Relaxed surfaces of Y3PdCu (R3)

Miller indices refer to the conventional cell with roughly a = 8.7 Å, c = 16.2 Å. A slab's termination, or an adsorbate's site, needn't be the most stable one. Unless it was free, the lattice is the bulk crystal's, which may come from another functional.

A (10-11) slab (6 Cu, 6 Pd and 18 Y atoms), relaxed in r2SCAN with the first 12 atoms held:
30
Lattice="7.4456 0 0 -2.2646 7.0928 0 0 0 27.9013" pbc="T T F"
Cu 3.818 0.627 11.549
Y 4.174 6.37 11.707
Y 0.43 5.124 11.933
Y 5.454 2.644 12.846
Y 1.502 1.536 13.197
Pd 3.014 4.265 13.354
Cu 0.551 3.983 14.547
Y 2.057 6.726 14.698
Y 5.564 5.639 15.047
Y 3.119 3.161 15.978
Y -0.601 1.899 16.205
Pd 2.035 0.554 16.36
Cu 2.902 2.447 7.875
Y 4.215 5.083 7.948
Y 0.494 4.032 8.311
Y 5.375 1.498 9.054
Y 1.649 0.262 9.433
Pd 2.074 5.99 9.565
Cu 5.777 4.364 10.076
Y 2.954 3.292 10.56
Pd 0.059 2.31 10.73
Cu 3.516 6.017 17.162
Y 0.616 5.003 17.327
Pd 5.228 3.929 17.835
Cu 1.534 2.32 18.314
Y 4.174 0.897 18.542
Y -1.767 6.811 18.875
Y 3.044 4.338 19.564
Y -0.587 3.237 19.928
Pd 0.641 5.824 20.084

A (10-11) slab (12 Cu, 12 Pd and 36 Y atoms), relaxed in r2SCAN with the first 22 atoms held:
60
Lattice="7.4456 0 0 -2.9164 14.1857 0 0 0 29.0945" pbc="T T F"
Y -0.43 5.124 11.933
Y 1.834 12.217 11.933
Y 3.124 1.093 12.846
Y 5.389 8.186 12.846
Y 3.271 5.195 13.197
Y -1.91 12.288 13.197
Pd 5.411 2.924 13.354
Pd 0.23 10.017 13.354
Cu 5.892 5.356 14.547
Cu 0.711 12.449 14.547
Y 0.601 3.088 14.698
Y 2.866 10.18 14.698
Y 5.944 0.078 15.047
Y 0.763 7.171 15.047
Y 4.327 3.161 15.978
Y -0.854 10.254 15.978
Y 4.256 7.088 16.205
Y -0.925 14.181 16.205
Pd 2.173 4.986 16.36
Pd 4.438 12.079 16.36
Cu 6.894 1.961 17.112
Cu 1.713 9.054 17.112
Y 0.642 8.608 7.937
Cu -1.436 10.663 7.873
Y 5.873 1.474 8.039
Y 5.933 5.412 8.349
Y 0.79 12.487 8.327
Y 4.343 8.605 9.037
Y 2.105 1.528 9.069
Y 2.014 5.425 9.418
Y 4.314 12.504 9.432
Pd -0.102 3.298 9.548
Pd 2.168 10.369 9.568
Cu 4.647 0.28 10.107
Cu -0.476 7.341 10.079
Y 4.511 3.272 10.598
Y -0.651 10.345 10.568
Pd 4.44 6.315 10.69
Pd -0.741 13.423 10.736
Cu 1.737 3.261 11.524
Cu 3.99 10.338 11.545
Y 7.086 1.158 11.69
Y 1.91 8.25 11.701
Y -0.611 4.987 17.305
Y 1.626 12.074 17.356
Pd -0.797 8.055 17.739
Pd 4.392 0.953 17.864
Cu 4.013 4.926 18.306
Cu -1.17 12.011 18.338
Y 4.098 9.978 18.516
Y 1.827 2.888 18.582
Y 1.841 6.764 18.806
Y 4.097 13.831 18.823
Y 5.526 2.912 19.576
Y 0.316 9.86 19.669
Y 5.523 6.753 19.901
Y 0.328 13.782 19.941
Pd 0.185 4.887 20.121
Pd 2.429 11.838 20.073
Cu 0.552 7.305 21.223

A (0001) slab (6 Cu, 6 Pd and 18 Y atoms), relaxed in r2SCAN with the first 14 atoms held:
30
Lattice="8.7836 0 0 -4.3918 7.6068 0 0 0 24.9776" pbc="T T F"
Y 0 0 11.044
Cu 0.85 2.695 11.448
Cu -2.483 5.523 11.448
Cu 1.633 6.995 11.448
Y 3.432 0.62 11.876
Y 6.531 2.662 11.876
Y 3.213 4.325 11.876
Y 0 5.071 13.102
Y 0.949 1.907 14.326
Y -3.214 5.832 14.326
Y 2.266 7.475 14.326
Pd -1.648 3.161 14.743
Pd 2.478 4.599 14.743
Pd -0.83 7.453 14.743
Y 0 0 7.664
Y 5.557 0.686 9.054
Y 2.208 2.451 9.054
Y 5.411 4.469 9.054
Pd -0.804 2.288 9.237
Pd 2.813 5.767 9.237
Pd -2.009 7.159 9.237
Y 0 5.071 9.699
Y 4.392 2.536 15.354
Y 0 5.071 16.418
Cu 5.374 0.067 16.839
Cu 1.763 2.919 16.839
Cu 6.039 4.62 16.839
Y 2.186 0.093 17.212
Y 7.61 1.847 17.212
Y 3.379 5.667 17.212

A (3-1-21) slab (12 Cu, 12 Pd and 36 Y atoms), relaxed in r2SCAN with the first 30 atoms held:
60
Lattice="7.4456 0 0 0.6519 17.2763 0 0 0 25.4032" pbc="T T F"
Cu 6.083 2.23 10.482
Cu 3.48 15.854 10.617
Pd 5.279 6.286 10.684
Y 3.119 12.824 10.699
Y 0.273 4.597 10.866
Y 4.321 9.079 10.934
Y 1.258 1.056 11.166
Y 0.651 15.044 11.283
Y 6.845 11.758 11.412
Y 3.766 3.722 11.63
Y 0.383 8.221 11.688
Y 4.96 0.004 11.87
Cu 2.816 6.504 11.891
Pd 5.272 14.228 11.926
Pd 2.035 10.587 12.09
Cu 1.554 13.004 13.313
Cu 5.745 9.351 13.448
Y 5.383 6.321 13.531
Pd 0.75 17.059 13.516
Y 3.189 15.37 13.698
Y 6.586 2.576 13.765
Y 4.174 11.829 13.998
Y 2.916 8.541 14.114
Y 1.664 5.255 14.243
Y 2.647 1.718 14.519
Y 6.683 14.495 14.462
Cu 5.08 0.001 14.722
Y 0.43 10.777 14.702
Pd 7.537 7.725 14.758
Pd 4.3 4.084 14.922
Y 0.248 1.916 7.89
Pd 3.193 12.869 7.999
Cu 0.457 4.818 8.067
Cu 3.983 8.784 8.106
Y 5.471 11.187 8.13
Y 1.94 15.46 8.208
Y 5.125 4.215 8.492
Y 6.5 7.486 8.471
Y 3.939 0.931 8.776
Y 1.65 10.285 8.871
Y 5.554 14.671 8.924
Cu 0.536 12.961 8.999
Pd 2.339 3.319 9.128
Y 2.652 6.501 9.102
Pd 7.239 17.065 9.315
Cu 3.806 6.52 16.079
Cu 0.531 2.898 16.258
Y 0.897 17.087 16.323
Y 5.441 8.9 16.443
Pd 3 10.596 16.386
Y 1.909 13.318 16.497
Y 6.457 5.378 16.615
Y 5.221 2.094 16.914
Y 4.526 16.103 16.916
Y 1.666 8.039 17.176
Y 5.521 12.414 17.215
Pd 2.494 1.451 17.323
Pd 7.018 14.778 17.302
Cu 0.436 10.688 17.391
Y 2.618 4.37 17.453

A (11-20) slab (18 Cu, 18 Pd and 54 Y atoms), relaxed in r2SCAN with the first 36 atoms held:
90
Lattice="11.5147 0 0 3.7716 14.4056 0 0 0 28.4753" pbc="T T F"
Y 8.308 0.611 12.042
Y 6.701 3.601 12.042
Y 5.105 6.569 12.042
Y 10.194 7.814 12.042
Y 8.587 10.803 12.042
Y 6.991 13.772 12.042
Cu 8.011 6.182 12.892
Cu 9.897 13.385 12.892
Y 10.067 4.02 12.99
Y 11.953 11.223 12.99
Y 1.796 5.764 13.219
Y 3.682 12.967 13.219
Cu 4.223 4.146 13.675
Cu 6.109 11.349 13.675
Cu 10.334 1.242 13.951
Cu 12.22 8.444 13.951
Y 1.542 2.219 14.181
Y 3.428 9.422 14.181
Y 5.163 1.384 14.307
Y 7.049 8.587 14.307
Pd 7.894 2.378 14.52
Pd 9.78 9.581 14.52
Pd 4.346 6.66 14.786
Pd 6.232 13.863 14.786
Y 6.778 5.033 15.255
Y 8.664 12.236 15.255
Y 10.041 6.787 15.474
Y 11.927 13.99 15.474
Pd 12.08 4.628 15.603
Pd 13.966 11.831 15.603
Y 0 -0.001 16.434
Y 9.92 2.967 16.434
Y 3.493 4.212 16.434
Y 1.886 7.202 16.434
Y 11.805 10.17 16.434
Y 5.379 11.415 16.434
Y 5.376 11.693 7.742
Y 3.51 4.241 7.839
Y 11.096 0.88 7.946
Y 3.349 0.489 8.716
Y 5.217 7.579 8.829
Cu 3.567 9.859 8.803
Y 6.789 2.329 8.892
Cu 1.56 2.572 8.89
Y 8.446 9.597 8.933
Cu 8.803 0.347 9.35
Cu 10.704 7.655 9.377
Cu 5.574 4.837 9.583
Cu 7.359 12.123 9.606
Y 10.139 12.986 9.829
Pd 4.826 13.449 9.767
Y 11.878 4.927 9.899
Y 8.334 5.735 9.873
Y 13.743 12.198 9.91
Pd 3.091 5.914 10.115
Pd 9.335 2.896 10.155
Pd 10.974 10.165 10.348
Y 13.414 8.472 10.703
Pd 5.422 1.007 11.036
Y 5.243 10.455 10.989
Y 11.628 1.43 11.087
Y 3.372 3.189 11.127
Pd 7.289 8.157 11.059
Y 3.377 0.355 17.444
Cu 1.352 2.594 17.403
Y 5.24 7.629 17.369
Cu 3.179 9.807 17.433
Y 8.481 9.325 17.467
Y 6.644 2.32 17.778
Cu 9.059 0.617 18.129
Cu 10.838 7.8 18.186
Cu 5.487 4.902 18.353
Y 11.808 4.986 18.621
Y 8.219 5.82 18.614
Cu 7.504 11.822 18.56
Y 10.107 13.002 18.59
Y 13.72 12.219 18.662
Pd 3.048 5.995 18.932
Pd 4.996 13.156 18.875
Pd 9.351 3.179 19.08
Pd 11.132 10.35 19.091
Y 11.556 1.306 19.539
Y 3.41 3.183 19.623
Y 13.341 8.558 19.588
Pd 5.081 0.911 19.728
Pd 7.035 8.188 19.674
Y 5.28 10.354 19.721
Y 8.897 10.144 20.643
Y 5.075 6.53 20.69
Y 6.992 13.558 20.726

A (10-10) slab (15 Cu, 15 Pd and 45 Y atoms), relaxed in r2SCAN with the first 23 atoms held:
75
Lattice="8.7836 0 0 0 16.3547 0 0 0 26.9492" pbc="T T F"
Cu 6.875 9.251 11.384
Pd 1.648 7.094 11.558
Y 0.96 15.13 11.552
Y 7.606 12.128 11.692
Y 5.571 4.227 12.721
Y 3.443 1.225 12.84
Cu 2.759 9.251 12.856
Pd 6.306 7.094 12.996
Y 2.126 12.128 13.335
Pd 5.222 12.546 13.314
Y 0 2.083 13.468
Y 0 5.453 13.468
Y 0 8.847 13.468
Cu 3.542 14.702 13.627
Y 6.645 15.13 13.594
Cu 2.483 3.799 13.92
Pd 6.04 1.643 14.093
Y 5.352 9.679 14.088
Y 3.214 6.677 14.228
Y 1.179 15.13 15.257
Cu 7.151 3.799 15.392
Y 7.835 12.128 15.375
Pd 1.914 1.643 15.531
Y 5.553 15.113 7.841
Y 3.493 11.977 8.014
Pd 6.288 1.589 8.061
Cu 2.486 3.773 8.312
Y 0.113 0.058 8.353
Y 8.521 3.497 8.414
Y 2.305 6.634 8.437
Pd 5.424 7.034 8.462
Y 8.732 13.022 8.451
Y 6.632 9.718 8.586
Cu 2.516 14.669 8.726
Cu 3.803 9.133 8.75
Y 5.207 4.255 9.09
Pd 6.027 12.527 9.05
Y 3.312 1.165 9.281
Cu 7.204 14.756 10.202
Y 7.782 6.646 10.315
Y 1.239 9.715 10.264
Pd 1.885 12.547 10.395
Pd 0.808 1.668 10.634
Y 6.561 1.218 10.77
Y 4.369 14.258 10.923
Y 2.157 4.206 11.05
Y 4.405 7.487 10.984
Y 4.422 10.88 11.027
Cu 7.868 3.832 11.072
Y 4.373 0 15.909
Y 4.392 3.393 15.932
Y 6.562 6.687 15.872
Pd 0.867 7.087 15.89
Y 4.439 12.994 16.008
Y 2.247 9.682 16.141
Cu 7.977 9.262 16.253
Cu 6.913 14.721 16.473
Y 1.011 4.251 16.589
Y 7.536 1.165 16.714
Pd 1.632 12.511 16.818
Y 5.546 9.71 17.671
Y 3.52 6.663 17.812
Cu 2.842 14.717 17.876
Pd 4.981 1.749 18.203
Pd 6.353 12.601 18.152
Y 2.17 1.116 18.331
Y 0.088 14.318 18.437
Cu 3.367 3.835 18.466
Y 6.474 4.274 18.485
Y 0.101 7.499 18.504
Y 8.704 10.929 18.598
Pd 6.156 7.074 18.694
Cu 2.502 9.348 18.841
Y 5.373 15.265 18.915
Y 3.347 12.173 19.132

A (21-34) slab (15 Cu, 15 Pd and 45 Y atoms), relaxed in r2SCAN with the first 21 atoms held:
75
Lattice="7.4456 0 0 2.9164 20.8011 0 0 0 26.0268" pbc="T T F"
Y 3.119 4.01 11.079
Y 2.057 7.798 11.053
Pd 8.195 12.613 11.321
Cu 5.732 11.952 12.354
Y 4.418 16.783 12.62
Y 3.347 20.587 12.618
Y 8.37 17.944 12.657
Y 4.174 1.036 12.818
Pd 5.272 4.203 12.933
Pd 7.216 8.116 12.926
Y 8.097 5.239 13.017
Cu 1.554 2.362 13.116
Cu 3.48 6.285 13.08
Y 4.58 9.436 13.227
Y 8.3 10.702 13.431
Y 3.299 13.348 13.374
Y 7.238 14.49 13.405
Pd 5.931 19.305 13.673
Cu 3.468 18.644 14.706
Y 6.683 2.673 14.972
Y 5.611 6.477 14.97
Y 7.941 7.323 7.914
Cu 5.805 19.374 7.967
Y 1.405 3.683 8.074
Y 8.119 12.418 8.122
Y 5.351 4.846 8.167
Y 4.166 8.582 8.232
Pd 5.185 11.576 8.338
Cu 3.491 13.589 8.461
Pd 7.267 15.197 8.466
Cu 1.579 9.728 8.734
Y 4.659 16.653 8.683
Y 8.227 17.901 8.73
Y 3.324 20.769 8.834
Y 4.205 1.168 8.861
Pd 2.947 6.047 8.96
Cu 7.827 5.387 9.947
Y 6.648 10.09 10.286
Y 5.685 13.726 10.268
Y 3.199 11.299 10.381
Pd 2.974 18.224 10.449
Pd 1.952 1.527 10.479
Y 9.366 15.024 10.455
Cu 8.639 20.338 10.628
Y 5.833 19.301 10.677
Cu 6.723 16.416 10.775
Y 6.786 2.767 10.872
Y 5.516 6.74 11.062
Y 3.241 3.746 14.959
Y 1.96 7.738 15.186
Y 5.833 11.988 15.322
Pd 4.977 14.862 15.311
Pd 3.007 10.983 15.424
Cu 6.806 9.018 15.465
Cu 8.688 13.084 15.551
Y 9.719 16.249 15.584
Y 8.486 19.983 15.629
Y 2.036 0.367 15.758
Y 5.972 17.535 15.788
Pd 0.907 5.095 16.104
Cu 5.778 4.451 17.072
Y 4.566 9.366 17.163
Y 8.297 10.557 17.225
Pd 7.131 0.786 17.344
Y 3.458 13.332 17.304
Y 7.082 14.571 17.402
Pd 8.178 17.641 17.53
Cu 4.383 16.089 17.61
Cu 6.476 19.638 17.712
Y 4.59 1.917 17.8
Y 3.424 5.697 17.844
Y 7.277 6.835 17.939
Y 3.389 18.79 17.932
Y 0.762 3.192 18.138
Pd 5.865 11.908 18.07

A (2-1-16) slab (15 Cu, 15 Pd and 45 Y atoms), relaxed in r2SCAN with the first 23 atoms held:
75
Lattice="11.5147 0 0 -4.8144 13.6587 0 0 0 25.6792" pbc="T T F"
Y 5.309 10.67 10.932
Cu 0.138 11.052 10.976
Y 3.861 7.278 11.053
Y 2.164 13.06 11.081
Pd 2.578 1.731 12.346
Y -1.121 5.507 12.294
Y -4.262 13.388 12.282
Y 8.929 2.1 12.41
Cu 1.434 7.266 12.734
Y 7.105 7.959 12.675
Pd 5.092 5.278 12.777
Y -1.043 8.985 12.829
Pd -3.503 10.717 12.918
Cu 4.347 12.67 12.879
Y 2.317 10.02 12.976
Y 5.309 2.197 13.248
Cu 0.138 2.579 13.292
Y 2.164 4.587 13.397
Y -0.953 12.464 13.369
Y 7.252 4.915 14.598
Y 5.58 10.693 14.61
Pd -2.236 6.917 14.662
Y 4.115 7.286 14.726
Y 5.241 2.903 7.728
Pd 7.35 4.875 7.933
Y 2.24 5.217 8.026
Y 3.844 8.739 7.983
Y 3.861 12.324 8.13
Y 0.345 11.313 8.176
Pd -1.608 8.667 8.284
Cu 6.285 10.654 8.342
Pd 6.35 0.326 8.417
Cu 2.397 2.317 8.48
Y 7.156 7.846 8.478
Y -4.224 13.506 8.512
Cu 4.921 5.918 8.564
Y -1.484 5.665 8.661
Y 8.609 2.242 8.84
Pd 2.568 10.299 9.884
Y 0.59 8.244 9.963
Y 3.788 0.363 10.097
Y -2.647 10.577 10.133
Pd 9.946 0.134 10.324
Cu 6.239 2.145 10.423
Y 0.362 2.873 10.423
Y 3.786 3.804 10.582
Pd 1.22 5.587 10.553
Cu -2.416 7.532 10.559
Y 7.101 4.92 10.655
Y 2.309 13.054 14.948
Cu -3.355 12.398 15.042
Y 10.412 0.513 15.074
Pd 0.35 10.418 15.123
Y 2.336 1.441 15.234
Pd 7.96 2.176 15.256
Cu 4.312 4.165 15.319
Y 0.588 7.33 15.52
Y -1.045 3.955 15.557
Cu 6.854 7.7 15.693
Y -2.694 9.759 15.704
Y 5.601 2.083 16.858
Pd 4.536 12.055 17.043
Y -0.62 12.314 16.962
Y 2.331 10.101 17.084
Pd 0.279 1.961 17.187
Cu 7.878 4.021 17.239
Y 2.143 4.425 17.185
Pd 3.17 7.307 17.307
Cu -0.533 9.224 17.405
Y 5.53 5.663 17.548
Y 8.99 6.722 17.458
Y -4.296 12.749 17.613
Y 5.644 9.19 17.652
Cu 2.14 13.094 17.68
Y 9.03 1.462 17.969
